Relaxed crystal structures

Cu8In7VSe8S8 (C2), relaxed in r2SCANh:
{"group": "C2", "cell": {"a": 11.246, "b": 22.636, "c": 7.961, "beta": 134.82}, "sites": [["Cu", "2a", 0, 0, 0], ["Cu", "2a", 0, 0.4974, 0], ["Cu", "2b", 0, 0.245, 0.5], ["Cu", "2b", 0, 0.7497, 0.5], ["Cu", "4c", 0.2432, 0.3891, 0.4977], ["Cu", "4c", 0.2488, 0.6356, 0.9926], ["In", "2a", 0, 0.2536, 0], ["In", "2a", 0, 0.7532, 0], ["In", "2b", 0, 0.0036, 0.5], ["In", "4c", 0.2472, 0.6295, 0.5016], ["In", "4c", 0.2495, 0.3819, 0.9983], ["V", "2b", 0, 0.5003, 0.5], ["Se", "4c", 0.2319, 0.3166, 0.716], ["Se", "4c", 0.2338, 0.5676, 0.2168], ["Se", "4c", 0.2363, 0.8191, 0.7173], ["Se", "4c", 0.2491, 0.0627, 0.2329], ["S", "4c", 0.0065, 0.4459, 0.2565], ["S", "4c", 0.0091, 0.1904, 0.7524], ["S", "4c", 0.01, 0.6926, 0.7483], ["S", "4c", 0.0108, 0.9426, 0.2502]]}

Cu8In7RhSe8S8 (C2), relaxed in r2SCANh:
{"group": "C2", "cell": {"a": 11.279, "b": 22.291, "c": 7.971, "beta": 134.65}, "sites": [["Cu", "2a", 0, 0, 0], ["Cu", "2a", 0, 0.4984, 0], ["Cu", "2b", 0, 0.2508, 0.5], ["Cu", "2b", 0, 0.7568, 0.5], ["Cu", "4c", 0.2364, 0.3664, 0.985], ["Cu", "4c", 0.2455, 0.6112, 0.5062], ["In", "2a", 0, 0.2469, 0], ["In", "2a", 0, 0.7464, 0], ["In", "2b", 0, 0.9969, 0.5], ["In", "4c", 0.2369, 0.3729, 0.4911], ["In", "4c", 0.2484, 0.1159, 0.0048], ["Rh", "2b", 0, 0.5097, 0.5], ["Se", "4c", 0.0122, 0.6828, 0.2828], ["Se", "4c", 0.0156, 0.931, 0.7801], ["Se", "4c", 0.0189, 0.1807, 0.2832], ["Se", "4c", 0.0192, 0.4423, 0.764], ["S", "4c", 0.2381, 0.3077, 0.7484], ["S", "4c", 0.2391, 0.0511, 0.252], ["S", "4c", 0.2394, 0.5578, 0.25], ["S", "4c", 0.2456, 0.811, 0.7549]]}

Cu8In7CrSe8S8 (C2), relaxed in r2SCANh:
{"group": "C2", "cell": {"a": 11.248, "b": 22.461, "c": 7.963, "beta": 134.44}, "sites": [["Cu", "2a", 0, 0, 0], ["Cu", "2a", 0, 0.4987, 0], ["Cu", "2b", 0, 0.2498, 0.5], ["Cu", "2b", 0, 0.7538, 0.5], ["Cu", "4c", 0.2432, 0.3635, 0.994], ["Cu", "4c", 0.2461, 0.6097, 0.5071], ["In", "2a", 0, 0.2453, 0], ["In", "2a", 0, 0.7456, 0], ["In", "2b", 0, 0.995, 0.5], ["In", "4c", 0.2395, 0.3704, 0.4932], ["In", "4c", 0.2489, 0.1159, 0], ["Cr", "2b", 0, 0.5019, 0.5], ["Se", "4c", 0.0133, 0.6814, 0.2818], ["Se", "4c", 0.0139, 0.9301, 0.7795], ["Se", "4c", 0.0186, 0.1796, 0.2833], ["Se", "4c", 0.0209, 0.4373, 0.7726], ["S", "4c", 0.2383, 0.3062, 0.7492], ["S", "4c", 0.2402, 0.5561, 0.2531], ["S", "4c", 0.2428, 0.0514, 0.2484], ["S", "4c", 0.2436, 0.8081, 0.7512]]}

Cu8In7CrSe8S8 (C2), relaxed in HSEsol:
{"group": "C2", "cell": {"a": 11.144, "b": 22.229, "c": 7.891, "beta": 134.07}, "sites": [["Cu", "2a", 0, 0, 0], ["Cu", "2a", 0, 0.4991, 0], ["Cu", "2b", 0, 0.2491, 0.5], ["Cu", "2b", 0, 0.7556, 0.5], ["Cu", "4c", 0.2415, 0.61, 0.5057], ["Cu", "4c", 0.2456, 0.3644, 0.9964], ["In", "2a", 0, 0.2462, 0], ["In", "2a", 0, 0.7466, 0], ["In", "2b", 0, 0.9957, 0.5], ["In", "4c", 0.2383, 0.3716, 0.4949], ["In", "4c", 0.2478, 0.1173, 0.9954], ["Cr", "2b", 0, 0.5047, 0.5], ["Se", "4c", 0.0112, 0.6824, 0.2803], ["Se", "4c", 0.0124, 0.9305, 0.778], ["Se", "4c", 0.0214, 0.1795, 0.2846], ["Se", "4c", 0.0226, 0.4385, 0.7675], ["S", "4c", 0.2381, 0.3062, 0.7495], ["S", "4c", 0.2403, 0.5564, 0.2545], ["S", "4c", 0.2428, 0.0515, 0.2436], ["S", "4c", 0.2456, 0.8095, 0.7512]]}

Cu8In7AlSe8S8 (C2), relaxed in r2SCANh:
{"group": "C2", "cell": {"a": 11.249, "b": 22.66, "c": 7.949, "beta": 134.92}, "sites": [["Cu", "2a", 0, 0, 0], ["Cu", "2a", 0, 0.4995, 0], ["Cu", "2b", 0, 0.2455, 0.5], ["Cu", "2b", 0, 0.7527, 0.5], ["Cu", "4c", 0.245, 0.3904, 0.4995], ["Cu", "4c", 0.2472, 0.6369, 0.9922], ["In", "2a", 0, 0.2553, 0], ["In", "2a", 0, 0.7549, 0], ["In", "2b", 0, 0.0051, 0.5], ["In", "4c", 0.2458, 0.631, 0.5001], ["In", "4c", 0.2478, 0.384, 0.9922], ["Al", "2b", 0, 0.504, 0.5], ["Se", "4c", 0.2306, 0.3175, 0.7126], ["Se", "4c", 0.2332, 0.569, 0.2164], ["Se", "4c", 0.2373, 0.8217, 0.7213], ["Se", "4c", 0.2498, 0.5635, 0.7658], ["S", "4c", 0.0081, 0.4489, 0.2654], ["S", "4c", 0.0091, 0.1913, 0.7536], ["S", "4c", 0.0102, 0.6946, 0.7474], ["S", "4c", 0.0104, 0.9439, 0.25]]}

Cu8In7GaSe8S8 (C2), relaxed in r2SCANh:
{"group": "C2", "cell": {"a": 11.255, "b": 22.683, "c": 7.95, "beta": 134.94}, "sites": [["Cu", "2a", 0, 0, 0], ["Cu", "2a", 0, 0.4988, 0], ["Cu", "2b", 0, 0.2531, 0.5], ["Cu", "2b", 0, 0.7465, 0.5], ["Cu", "4c", 0.2454, 0.1087, 0.9921], ["Cu", "4c", 0.2473, 0.8619, 0.5022], ["In", "2a", 0, 0.2436, 0], ["In", "2a", 0, 0.7439, 0], ["In", "2b", 0, 0.4938, 0.5], ["In", "4c", 0.2462, 0.8678, 0.9926], ["In", "4c", 0.2472, 0.1149, 0.5028], ["Ga", "2b", 0, 0.9941, 0.5], ["Se", "4c", 0.2308, 0.1812, 0.749], ["Se", "4c", 0.2331, 0.93, 0.25], ["Se", "4c", 0.2369, 0.6775, 0.7524], ["Se", "4c", 0.2476, 0.4347, 0.2641], ["S", "4c", 0.0093, 0.0506, 0.7543], ["S", "4c", 0.0093, 0.3074, 0.2651], ["S", "4c", 0.0101, 0.5551, 0.7705], ["S", "4c", 0.0101, 0.8044, 0.2725]]}

Cu8ScIn7Se8S8 (C2), relaxed in r2SCANh:
{"group": "C2", "cell": {"a": 11.257, "b": 22.824, "c": 7.973, "beta": 134.73}, "sites": [["Cu", "2a", 0, 0, 0], ["Cu", "2a", 0, 0.4996, 0], ["Cu", "2b", 0, 0.2484, 0.5], ["Cu", "2b", 0, 0.7489, 0.5], ["Cu", "4c", 0.2469, 0.3591, 0.0009], ["Cu", "4c", 0.2498, 0.1102, 0.5009], ["Sc", "2a", 0, 0.247, 0], ["In", "2a", 0, 0.7434, 0], ["In", "2b", 0, 0.494, 0.5], ["In", "2b", 0, 0.9937, 0.5], ["In", "4c", 0.2466, 0.8668, 0.4931], ["In", "4c", 0.2479, 0.1164, 0.9979], ["Se", "4c", 0.0143, 0.4297, 0.7807], ["Se", "4c", 0.0164, 0.1806, 0.2767], ["Se", "4c", 0.0159, 0.6794, 0.2822], ["Se", "4c", 0.0203, 0.9299, 0.7871], ["S", "4c", 0.2394, 0.8047, 0.7441], ["S", "4c", 0.2404, 0.0549, 0.2504], ["S", "4c", 0.2403, 0.3045, 0.7517], ["S", "4c", 0.2405, 0.5548, 0.2497]]}

Cu8In7SbSe8S8 (C2), relaxed in r2SCANh:
{"group": "C2", "cell": {"a": 11.325, "b": 22.888, "c": 7.99, "beta": 134.51}, "sites": [["Cu", "2a", 0, 0, 0], ["Cu", "2a", 0, 0.4976, 0], ["Cu", "2b", 0, 0.2482, 0.5], ["Cu", "2b", 0, 0.7538, 0.5], ["Cu", "4c", 0.2468, 0.3601, 0.9945], ["Cu", "4c", 0.2483, 0.612, 0.5002], ["In", "2a", 0, 0.2441, 0], ["In", "2a", 0, 0.7446, 0], ["In", "2b", 0, 0.495, 0.5], ["In", "4c", 0.2429, 0.6186, 0.991], ["In", "4c", 0.2485, 0.366, 0.5011], ["Sb", "2b", 0, 0.9991, 0.5], ["Se", "4c", 0.0136, 0.1792, 0.2785], ["Se", "4c", 0.0154, 0.4299, 0.7797], ["Se", "4c", 0.0169, 0.9271, 0.7898], ["Se", "4c", 0.0188, 0.6832, 0.2893], ["S", "4c", 0.2185, 0.5601, 0.2279], ["S", "4c", 0.238, 0.3037, 0.7475], ["S", "4c", 0.2408, 0.0554, 0.2496], ["S", "4c", 0.2434, 0.806, 0.7527]]}

BiCu8In7Se8S8 (C2), relaxed in r2SCANh:
{"group": "C2", "cell": {"a": 11.337, "b": 22.952, "c": 8.008, "beta": 134.62}, "sites": [["Bi", "2a", 0, 0, 0], ["Cu", "2a", 0, 0.2494, 0], ["Cu", "2a", 0, 0.7566, 0], ["Cu", "2b", 0, 0.0025, 0.5], ["Cu", "2b", 0, 0.5004, 0.5], ["Cu", "4c", 0.2449, 0.3618, 0.4922], ["Cu", "4c", 0.2477, 0.6147, 0.0013], ["In", "2a", 0, 0.497, 0], ["In", "2b", 0, 0.2464, 0.5], ["In", "2b", 0, 0.7469, 0.5], ["In", "4c", 0.2421, 0.6213, 0.489], ["In", "4c", 0.2475, 0.3677, 0.0015], ["Se", "4c", 0.0136, 0.1814, 0.7775], ["Se", "4c", 0.0152, 0.4324, 0.28], ["Se", "4c", 0.0168, 0.9277, 0.2953], ["Se", "4c", 0.019, 0.6861, 0.79], ["S", "4c", 0.2177, 0.5638, 0.7269], ["S", "4c", 0.2367, 0.3053, 0.2466], ["S", "4c", 0.2411, 0.0577, 0.7497], ["S", "4c", 0.244, 0.8085, 0.2529]]}

Cu8In7SbSe8S8 (P1), no spin, relaxed in r2SCANh:
{"group": "P1", "cell": {"a": 11.218, "b": 12.825, "c": 7.958, "alpha": 109.04, "beta": 134.25, "gamma": 63.54}, "sites": [["Cu", "1a", 0, 0, 0], ["Cu", "1a", 0.494, 1.0009, -0.0187], ["Cu", "1a", 0.756, 0.5001, 0.5087], ["Cu", "1a", 0.2471, 0.5086, 0.4946], ["Cu", "1a", 0.895, 0.7316, 1.0132], ["Cu", "1a", 0.4156, 0.7143, 0.0286], ["Cu", "1a", 0.6376, 0.2231, 0.4822], ["Cu", "1a", 0.1349, 0.2259, 0.4889], ["In", "1a", 0.7593, 0.4925, -0.0035], ["In", "1a", 0.2568, 0.4928, -0.0011], ["In", "1a", 0.5061, 0.9916, 0.4917], ["In", "1a", 0.6218, 0.2452, 0.9713], ["In", "1a", 0.1408, 0.237, 0.0028], ["In", "1a", 0.8923, 0.7327, 0.5147], ["In", "1a", 0.3799, 0.7402, 0.5038], ["Sb", "1a", -0.0165, 1.0063, 0.5275], ["Se", "1a", 0.8331, 0.3661, 0.2723], ["Se", "1a", 0.8114, 0.3577, 0.7173], ["Se", "1a", 0.5883, 0.8636, 0.7723], ["Se", "1a", 0.5662, 0.8611, 0.2187], ["Se", "1a", 0.1146, 0.8412, 0.828], ["Se", "1a", 0.0511, 0.8766, 0.2451], ["Se", "1a", 0.3388, 0.3663, 0.2817], ["Se", "1a", 0.2936, 0.3697, 0.6999], ["S", "1a", 0.6496, 0.1277, 0.1938], ["S", "1a", 0.2062, 0.1144, 0.7406], ["S", "1a", 0.9379, 0.6125, 0.7589], ["S", "1a", 0.4637, 0.6093, 0.2661], ["S", "1a", 0.1877, 0.1123, 0.2424], ["S", "1a", 0.707, 0.1127, 0.7362], ["S", "1a", 0.4406, 0.6131, 0.7526], ["S", "1a", 0.9547, 0.6165, 0.2486]]}

Cu8In7AlSe8S8 (C2), relaxed in HSEsol:
{"group": "C2", "cell": {"a": 11.179, "b": 22.499, "c": 7.9, "beta": 134.96}, "sites": [["Cu", "2a", 0, 0, 0], ["Cu", "2a", 0, 0.4991, 0], ["Cu", "2b", 0, 0.2455, 0.5], ["Cu", "2b", 0, 0.7523, 0.5], ["Cu", "4c", 0.2451, 0.3895, 0.4993], ["Cu", "4c", 0.2475, 0.6361, 0.9925], ["In", "2a", 0, 0.2548, 0], ["In", "2a", 0, 0.7545, 0], ["In", "2b", 0, 0.0046, 0.5], ["In", "4c", 0.2458, 0.6305, 0.4999], ["In", "4c", 0.2479, 0.3834, 0.9925], ["Al", "2b", 0, 0.5034, 0.5], ["Se", "4c", 0.2307, 0.3172, 0.7129], ["Se", "4c", 0.2333, 0.5685, 0.2165], ["Se", "4c", 0.2373, 0.8211, 0.7215], ["Se", "4c", 0.2497, 0.0633, 0.2338], ["S", "4c", 0.0084, 0.1909, 0.7533], ["S", "4c", 0.0076, 0.4482, 0.2643], ["S", "4c", 0.0098, 0.6941, 0.7477], ["S", "4c", 0.0099, 0.9434, 0.25]]}

Cu8In7GaSe8S8 (C2), relaxed in HSEsol:
{"group": "C2", "cell": {"a": 11.177, "b": 22.52, "c": 7.9, "beta": 134.94}, "sites": [["Cu", "2a", 0, 0, 0], ["Cu", "2a", 0, 0.4987, 0], ["Cu", "2b", 0, 0.253, 0.5], ["Cu", "2b", 0, 0.7466, 0.5], ["Cu", "4c", 0.2456, 0.1094, 0.9924], ["Cu", "4c", 0.2474, 0.8625, 0.5022], ["In", "2a", 0, 0.2439, 0], ["In", "2a", 0, 0.7441, 0], ["In", "2b", 0, 0.4941, 0.5], ["In", "4c", 0.2462, 0.868, 0.9927], ["In", "4c", 0.2473, 0.1152, 0.5026], ["Ga", "2b", 0, 0.9944, 0.5], ["Se", "4c", 0.2309, 0.1814, 0.7488], ["Se", "4c", 0.2332, 0.9303, 0.25], ["Se", "4c", 0.2369, 0.6778, 0.7523], ["Se", "4c", 0.2475, 0.4348, 0.2638], ["S", "4c", 0.0087, 0.051, 0.7538], ["S", "4c", 0.0087, 0.3076, 0.2641], ["S", "4c", 0.0096, 0.5553, 0.7695], ["S", "4c", 0.0096, 0.8046, 0.2714]]}
